Relaxed structures from a DFT study of Sn on Si's site at the perfect 60° dislocation in Si (Fd-3m)

They can include metastable forms and reference structures, such as a clean host or a free molecule. Learned potentials proposed many of the starting structures, and made any amorphous part.

The defect in the dipole's cell (Si575Sn, charge -2), relaxed in r2SCAN:
576
Lattice="18.2425 -18.9558 -1.0481 21.6862 18.9558 0.6063 0 0 15.3992" pbc="T T T"
Si 23.801 -0.406 -0.166
Si 25.942 0.428 -0.177
Si 17.618 -2.763 -0.063
Si 19.847 -16.198 0.006
Si 22.122 -15.391 0.019
Si 20.045 -6.723 0.049
Si 22.255 -5.927 0.048
Si 15.468 -3.6 0.004
Si 22.097 -3.562 -0.033
Si 24.304 -2.744 -0.013
Si 15.516 -15.441 0.065
Si 15.659 -13.088 0.132
Si 22.288 -13.027 0.068
Si 17.862 -12.252 0.086
Si 24.556 -12.263 0.109
Si 17.897 -9.893 0.104
Si 24.598 -9.872 0.107
Si 20.105 -9.085 0.08
Si 13.494 -6.837 0.143
Si 26.839 -6.652 0.122
Si 15.636 -5.953 0.084
Si 29.085 -3.302 0.138
Si 11.284 -3.179 0.14
Si 13.544 -9.156 0.172
Si 26.851 -9.075 0.167
Si 29.088 -5.757 0.184
Si 11.343 -9.887 0.34
Si 10.878 -0.931 0.325
Si 31.54 -2.637 0.351
Si 9.117 -6.14 0.48
Si 38.811 -0.434 0.511
Si 32.295 -0.346 0.492
Si 34.559 0.385 0.534
Si 6.9 -6.778 0.602
Si 9.127 -3.853 0.586
Si 34.983 2.726 0.726
Si 4.963 -2.735 0.753
Si 30.821 3.824 0.893
Si 33.039 6.761 0.877
Si 5.42 -0.401 0.965
Si 7.694 0.319 1.032
Si 1.146 0.422 0.97
Si 30.822 6.114 0.996
Si 8.4 2.625 1.13
Si 28.593 9.87 1.138
Si 29.072 0.886 1.299
Si 28.664 3.142 1.333
Si 10.837 3.292 1.339
Si 10.841 5.745 1.294
Si 26.439 6.825 1.335
Si 13.083 9.058 1.313
Si 26.391 9.143 1.306
Si 24.282 13.077 1.347
Si 17.673 5.908 1.431
Si 24.3 5.933 1.392
Si 13.09 6.634 1.357
Si 19.885 6.706 1.429
Si 19.829 9.069 1.399
Si 15.335 9.856 1.373
Si 22.039 9.878 1.374
Si 15.381 12.248 1.371
Si 22.078 12.238 1.393
Si 17.65 13.013 1.411
Si 24.43 15.429 1.415
Si 15.618 2.723 1.493
Si 22.314 2.747 1.539
Si 17.827 3.544 1.513
Si 24.469 3.577 1.468
Si 17.822 15.377 1.462
Si 20.098 16.186 1.474
Si 13.965 -0.46 1.672
Si 20.523 -0.415 1.731
Si 16.104 0.386 1.661
Si 22.696 0.403 1.744
Si 27.175 -0.303 1.782
Si 18.785 -15.396 1.944
Si 18.747 -3.57 1.879
Si 25.538 -3.5 1.945
Si 14.365 -2.811 1.924
Si 20.931 -2.762 1.87
Si 16.558 -16.246 1.969
Si 18.951 -13.038 2
Si 21.184 -12.231 1.995
Si 21.227 -9.866 2.004
Si 16.8 -9.101 2.034
Si 23.462 -9.076 2.021
Si 16.734 -6.747 2.01
Si 23.419 -6.698 1.985
Si 18.917 -5.929 1.966
Si 25.652 -5.884 2.023
Si 12.351 -3.908 2.044
Si 27.779 -2.614 2.007
Si 14.595 -12.27 2.066
Si 14.617 -9.932 2.093
Si 27.975 -9.921 2.11
Si 30.224 -6.622 2.134
Si 12.428 -6.191 2.12
Si 32.511 -5.888 2.244
Si 10.236 -9.165 2.303
Si 32.638 -3.504 2.283
Si 34.981 -2.769 2.348
Si 31.219 0.699 2.308
Si 10.221 -6.863 2.364
Si 35.549 -0.449 2.45
Si 8.106 -2.945 2.546
Si 37.8 0.375 2.461
Si 5.849 -5.954 2.55
Si 5.915 -3.625 2.646
Si 33.991 3.604 2.671
Si 10.832 -0.899 2.771
Si 31.785 2.934 2.765
Si 34.074 5.937 2.773
Si 2.187 -0.392 2.896
Si 4.466 0.419 2.934
Si 8.554 -0.662 2.953
Si 4.965 2.751 2.991
Si 29.723 6.824 2.971
Si 29.696 9.129 3.033
Si 7.303 3.474 3.057
Si 7.427 5.862 3.091
Si 27.552 6.055 3.24
Si 9.71 6.602 3.196
Si 11.959 9.903 3.219
Si 25.301 9.944 3.224
Si 12.143 2.624 3.319
Si 14.281 5.874 3.304
Si 16.515 6.687 3.343
Si 23.191 6.727 3.315
Si 16.474 9.065 3.307
Si 23.131 9.083 3.292
Si 18.71 9.854 3.323
Si 18.758 12.22 3.333
Si 25.327 12.271 3.257
Si 20.994 13.028 3.329
Si 25.569 2.797 3.415
Si 14.39 3.491 3.381
Si 21.176 3.557 3.444
Si 27.656 3.731 3.355
Si 21.006 5.915 3.361
Si 21.169 15.386 3.388
Si 23.405 16.232 3.369
Si 12.677 0.303 3.498
Si 18.991 2.747 3.46
Si 17.21 -0.425 3.631
Si 19.372 0.399 3.626
Si 23.91 -0.391 3.691
Si 26.075 0.483 3.696
Si 15.478 -3.605 3.849
Si 22.103 -3.554 3.815
Si 17.625 -2.768 3.794
Si 24.319 -2.739 3.839
Si 19.851 -16.195 3.858
Si 15.502 -15.44 3.902
Si 22.121 -15.382 3.868
Si 22.289 -13.02 3.918
Si 17.859 -12.252 3.933
Si 20.106 -9.082 3.927
Si 20.048 -6.719 3.895
Si 15.634 -5.959 3.94
Si 22.261 -5.92 3.896
Si 11.206 -2.999 3.854
Si 15.652 -13.085 3.971
Si 24.556 -12.257 3.956
Si 17.896 -9.893 3.952
Si 24.6 -9.867 3.955
Si 26.852 -9.071 4.015
Si 13.506 -6.876 4.047
Si 26.841 -6.648 3.97
Si 29.089 -5.762 4.032
Si 29.085 -3.313 3.984
Si 13.546 -9.188 4.051
Si 11.339 -9.91 4.195
Si 31.512 -2.646 4.193
Si 32.107 -0.318 4.234
Si 9.125 -6.094 4.317
Si 34.445 0.397 4.332
Si 6.909 -6.751 4.443
Si 9.118 -3.794 4.41
Si 38.829 -0.443 4.371
Si 4.989 -2.736 4.619
Si 34.961 2.723 4.562
Si 33.027 6.736 4.734
Si 1.138 0.428 4.818
Si 30.82 3.78 4.768
Si 5.523 -0.413 4.855
Si 30.81 6.08 4.859
Si 7.866 0.297 4.97
Si 8.433 2.631 4.99
Si 28.596 9.894 4.981
Si 10.847 5.748 5.149
Si 26.426 6.864 5.128
Si 26.388 9.176 5.125
Si 10.852 3.299 5.197
Si 24.298 5.945 5.237
Si 13.094 6.635 5.209
Si 13.084 9.058 5.164
Si 19.828 9.068 5.25
Si 15.336 9.854 5.225
Si 22.039 9.877 5.224
Si 15.383 12.243 5.224
Si 22.08 12.238 5.245
Si 24.286 13.076 5.206
Si 15.605 2.723 5.34
Si 28.73 2.979 5.308
Si 24.452 3.59 5.324
Si 17.669 5.905 5.282
Si 19.882 6.704 5.281
Si 17.651 13.006 5.262
Si 17.825 15.368 5.313
Si 24.446 15.43 5.278
Si 20.097 16.182 5.323
Si 22.303 2.755 5.382
Si 17.821 3.538 5.362
Si 13.829 -0.505 5.494
Si 15.995 0.374 5.495
Si 20.54 -0.414 5.559
Si 22.703 0.41 5.555
Si 18.753 -3.572 5.732
Si 20.936 -2.761 5.718
Si 27.253 -0.317 5.681
Si 16.543 -16.243 5.811
Si 18.778 -15.399 5.792
Si 18.947 -13.04 5.849
Si 21.181 -12.233 5.845
Si 23.418 -6.7 5.835
Si 18.926 -5.93 5.816
Si 12.278 -3.741 5.808
Si 25.54 -3.504 5.796
Si 14.366 -2.813 5.761
Si 14.61 -12.284 5.92
Si 21.225 -9.867 5.854
Si 16.805 -9.099 5.884
Si 23.462 -9.078 5.871
Si 16.743 -6.744 5.86
Si 12.379 -6.066 5.936
Si 25.652 -5.887 5.875
Si 27.789 -2.638 5.86
Si 14.634 -9.957 5.953
Si 27.977 -9.915 5.959
Si 30.227 -6.616 5.984
Si 10.239 -9.146 6.143
Si 32.511 -5.878 6.091
Si 32.64 -3.49 6.127
Si 10.212 -6.842 6.203
Si 34.981 -2.765 6.19
Si 31.389 0.647 6.236
Si 35.493 -0.435 6.252
Si 37.771 0.379 6.287
Si 5.866 -5.949 6.405
Si 8.167 -2.945 6.42
Si 29.106 0.881 6.406
Si 5.959 -3.616 6.51
Si 34.027 3.61 6.532
Si 31.835 2.933 6.632
Si 34.088 5.94 6.627
Si 2.175 -0.39 6.725
Si 4.431 0.432 6.743
Si 4.967 2.757 6.833
Si 29.714 6.849 6.811
Si 8.755 -0.72 6.911
Si 7.304 3.49 6.897
Si 7.427 5.874 6.936
Si 29.698 9.151 6.874
Si 9.711 6.61 7.044
Si 27.584 3.891 7.115
Si 27.507 6.176 7.051
Si 23.134 9.087 7.143
Si 11.961 9.907 7.069
Si 25.315 9.927 7.079
Si 25.343 12.263 7.111
Si 12.146 2.593 7.178
Si 25.567 2.798 7.25
Si 14.387 3.481 7.235
Si 14.278 5.866 7.156
Si 21.011 5.915 7.211
Si 16.512 6.681 7.194
Si 23.196 6.733 7.166
Si 16.472 9.06 7.158
Si 18.708 9.85 7.174
Si 18.756 12.215 7.184
Si 20.99 13.023 7.179
Si 21.163 15.381 7.236
Si 23.392 16.234 7.211
Si 18.99 2.747 7.308
Si 21.175 3.556 7.295
Si 17.205 -0.421 7.442
Si 12.741 0.277 7.424
Si 19.379 0.398 7.449
Si 23.821 -0.399 7.517
Si 25.963 0.447 7.504
Si 17.616 -2.763 7.636
Si 19.852 -16.198 7.705
Si 22.125 -15.39 7.718
Si 20.048 -6.721 7.748
Si 22.259 -5.922 7.747
Si 15.466 -3.6 7.703
Si 22.102 -3.558 7.664
Si 24.311 -2.737 7.684
Si 15.515 -15.441 7.762
Si 15.658 -13.089 7.83
Si 22.29 -13.026 7.767
Si 17.861 -12.251 7.784
Si 24.557 -12.261 7.808
Si 17.898 -9.892 7.802
Si 24.601 -9.869 7.806
Si 20.107 -9.083 7.778
Si 13.494 -6.836 7.842
Si 26.844 -6.646 7.821
Si 15.635 -5.952 7.783
Si 29.099 -3.304 7.84
Si 11.284 -3.178 7.84
Si 13.543 -9.155 7.871
Si 26.853 -9.07 7.865
Si 29.094 -5.758 7.885
Si 11.343 -9.884 8.039
Si 10.878 -0.93 8.027
Si 31.541 -2.635 8.052
Si 9.117 -6.138 8.179
Si 38.824 -0.437 8.204
Si 32.252 -0.329 8.157
Si 34.532 0.388 8.216
Si 6.9 -6.777 8.301
Si 9.127 -3.852 8.285
Si 34.982 2.723 8.425
Si 4.964 -2.736 8.453
Si 30.813 3.842 8.589
Si 33.037 6.764 8.576
Si 5.421 -0.402 8.665
Si 7.695 0.318 8.732
Si 1.154 0.421 8.667
Si 30.819 6.128 8.696
Si 8.401 2.624 8.83
Si 28.592 9.872 8.838
Si 29.06 0.914 8.861
Si 28.653 3.166 9.017
Si 10.837 3.291 9.039
Si 10.842 5.744 8.994
Si 26.431 6.839 9.018
Si 13.083 9.057 9.013
Si 26.387 9.154 8.997
Si 24.282 13.076 9.048
Si 17.673 5.909 9.131
Si 24.295 5.939 9.091
Si 13.091 6.633 9.058
Si 19.885 6.707 9.13
Si 19.829 9.069 9.099
Si 15.336 9.854 9.073
Si 22.039 9.878 9.075
Si 15.382 12.246 9.071
Si 22.078 12.237 9.093
Si 17.651 13.01 9.11
Si 24.43 15.428 9.116
Si 15.617 2.724 9.193
Si 22.304 2.75 9.235
Si 17.826 3.544 9.213
Si 24.456 3.584 9.167
Si 17.825 15.374 9.16
Si 20.101 16.185 9.172
Si 13.965 -0.459 9.372
Si 20.519 -0.415 9.418
Si 27.188 -0.293 9.447
Si 16.104 0.386 9.361
Si 22.69 0.405 9.421
Si 18.787 -15.395 9.641
Si 18.747 -3.57 9.577
Si 25.542 -3.496 9.642
Si 14.365 -2.81 9.623
Si 20.93 -2.762 9.565
Si 16.56 -16.246 9.664
Si 18.952 -13.037 9.698
Si 21.185 -12.23 9.693
Si 21.228 -9.865 9.703
Si 16.8 -9.1 9.733
Si 23.463 -9.074 9.72
Si 16.734 -6.747 9.708
Si 23.42 -6.696 9.683
Si 18.917 -5.929 9.664
Si 25.654 -5.881 9.722
Si 12.351 -3.907 9.744
Si 27.784 -2.608 9.698
Si 14.594 -12.269 9.763
Si 14.617 -9.931 9.792
Si 27.975 -9.922 9.809
Si 30.226 -6.624 9.834
Si 12.429 -6.19 9.819
Si 32.512 -5.888 9.943
Si 10.237 -9.161 10.002
Si 32.64 -3.504 9.982
Si 34.983 -2.77 10.044
Si 31.192 0.71 9.978
Si 10.221 -6.861 10.063
Si 35.555 -0.451 10.119
Si 37.805 0.375 10.144
Si 8.106 -2.945 10.246
Si 5.85 -5.955 10.251
Si 5.915 -3.625 10.346
Si 33.986 3.605 10.366
Si 10.832 -0.898 10.472
Si 31.777 2.938 10.455
Si 34.073 5.938 10.471
Si 2.188 -0.393 10.596
Si 4.467 0.419 10.634
Si 8.554 -0.662 10.653
Si 4.965 2.75 10.691
Si 29.725 6.83 10.673
Si 29.697 9.133 10.733
Si 7.303 3.474 10.756
Si 7.427 5.862 10.79
Si 27.542 6.082 10.921
Si 9.71 6.602 10.895
Si 11.959 9.901 10.919
Si 25.302 9.941 10.926
Si 12.144 2.624 11.019
Si 27.629 3.767 11.018
Si 14.282 5.874 11.004
Si 16.516 6.686 11.044
Si 23.19 6.729 11.017
Si 16.474 9.064 11.008
Si 23.13 9.084 10.993
Si 18.711 9.853 11.024
Si 18.758 12.219 11.034
Si 25.328 12.269 10.958
Si 20.994 13.027 11.029
Si 25.557 2.803 11.11
Si 14.39 3.491 11.082
Si 21.175 3.557 11.145
Si 21.006 5.916 11.061
Si 21.17 15.385 11.088
Si 23.406 16.23 11.069
Si 12.678 0.303 11.198
Si 18.991 2.747 11.16
Si 17.214 -0.424 11.329
Si 19.378 0.4 11.322
Si 26.042 0.48 11.345
Si 23.886 -0.397 11.363
Si 15.48 -3.602 11.548
Si 22.099 -3.557 11.512
Si 17.627 -2.767 11.493
Si 24.313 -2.744 11.534
Si 19.849 -16.195 11.556
Si 15.504 -15.438 11.595
Si 22.12 -15.383 11.567
Si 22.288 -13.022 11.616
Si 17.86 -12.252 11.631
Si 20.106 -9.084 11.626
Si 20.046 -6.72 11.593
Si 15.637 -5.956 11.639
Si 22.258 -5.924 11.594
Si 11.206 -3 11.554
Si 15.654 -13.083 11.667
Si 24.555 -12.258 11.655
Si 17.896 -9.892 11.65
Si 24.598 -9.87 11.653
Si 26.851 -9.074 11.713
Si 13.509 -6.872 11.746
Si 26.837 -6.652 11.669
Si 29.087 -5.763 11.729
Si 29.079 -3.313 11.679
Si 13.552 -9.182 11.75
Si 11.345 -9.899 11.894
Si 31.514 -2.643 11.891
Si 32.146 -0.323 11.886
Si 9.126 -6.094 12.017
Si 34.471 0.396 12.001
Si 6.91 -6.752 12.144
Si 9.119 -3.794 12.111
Si 38.822 -0.441 12.064
Si 4.989 -2.736 12.32
Si 34.965 2.726 12.253
Si 33.037 6.749 12.433
Si 1.134 0.428 12.514
Si 30.832 3.796 12.46
Si 5.521 -0.413 12.556
Si 30.824 6.091 12.559
Si 7.865 0.297 12.671
Si 8.432 2.631 12.69
Si 28.597 9.893 12.684
Si 10.847 5.748 12.848
Si 26.429 6.858 12.835
Si 26.39 9.17 12.828
Si 28.712 3.075 12.946
Si 10.851 3.298 12.897
Si 24.299 5.944 12.938
Si 13.094 6.635 12.909
Si 13.084 9.058 12.864
Si 15.336 9.854 12.924
Si 22.04 9.878 12.926
Si 15.382 12.244 12.924
Si 22.08 12.238 12.946
Si 24.288 13.072 12.908
Si 15.607 2.723 13.041
Si 24.452 3.588 13.028
Si 17.67 5.904 12.983
Si 19.884 6.703 12.983
Si 19.829 9.067 12.951
Si 17.65 13.008 12.961
Si 17.825 15.369 13.011
Si 24.446 15.427 12.979
Si 20.097 16.183 13.021
Si 22.304 2.753 13.083
Si 17.823 3.537 13.064
Si 13.833 -0.504 13.194
Si 16 0.374 13.196
Si 20.545 -0.414 13.258
Si 27.059 -0.43 13.333
Si 22.709 0.409 13.252
Si 18.754 -3.571 13.431
Si 20.937 -2.761 13.418
Si 16.539 -16.243 13.509
Si 18.775 -15.401 13.49
Si 18.943 -13.044 13.548
Si 21.177 -12.239 13.545
Si 23.402 -6.719 13.534
Si 18.927 -5.929 13.516
Si 12.28 -3.741 13.508
Si 25.509 -3.548 13.496
Si 14.367 -2.813 13.461
Si 27.744 -2.694 13.548
Si 14.621 -12.276 13.62
Si 21.218 -9.875 13.553
Si 16.809 -9.095 13.584
Si 23.453 -9.092 13.571
Si 16.745 -6.741 13.56
Si 12.38 -6.066 13.636
Si 25.632 -5.919 13.575
Si 14.639 -9.95 13.652
Si 27.976 -9.915 13.659
Si 30.224 -6.614 13.684
Si 10.24 -9.147 13.844
Si 32.51 -5.875 13.79
Si 32.64 -3.487 13.825
Si 10.212 -6.843 13.904
Si 34.98 -2.762 13.889
Si 35.49 -0.433 13.947
Si 31.609 0.652 13.929
Si 37.768 0.379 13.984
Sn 29.133 0.766 14.048
Si 5.867 -5.95 14.106
Si 8.167 -2.945 14.12
Si 5.959 -3.617 14.21
Si 34.048 3.63 14.227
Si 31.861 2.953 14.321
Si 34.101 5.955 14.326
Si 2.167 -0.388 14.425
Si 4.426 0.432 14.443
Si 4.964 2.757 14.532
Si 29.716 6.843 14.513
Si 8.755 -0.72 14.611
Si 7.303 3.49 14.597
Si 7.426 5.873 14.635
Si 29.7 9.145 14.575
Si 9.71 6.61 14.744
Si 27.596 3.881 14.822
Si 27.509 6.167 14.764
Si 23.136 9.085 14.844
Si 11.959 9.908 14.769
Si 25.319 9.919 14.784
Si 25.345 12.257 14.813
Si 12.146 2.593 14.878
Si 25.576 2.786 14.946
Si 14.387 3.481 14.935
Si 14.278 5.866 14.856
Si 21.014 5.913 14.912
Si 16.512 6.682 14.894
Si 23.199 6.731 14.868
Si 16.472 9.06 14.857
Si 18.708 9.851 14.874
Si 18.755 12.217 14.884
Si 20.989 13.025 14.879
Si 21.161 15.383 14.935
Si 23.39 16.235 14.911
Si 18.994 2.746 15.01
Si 21.18 3.553 14.999
Si 17.211 -0.42 15.144
Si 12.742 0.277 15.123
Si 19.388 0.398 15.153
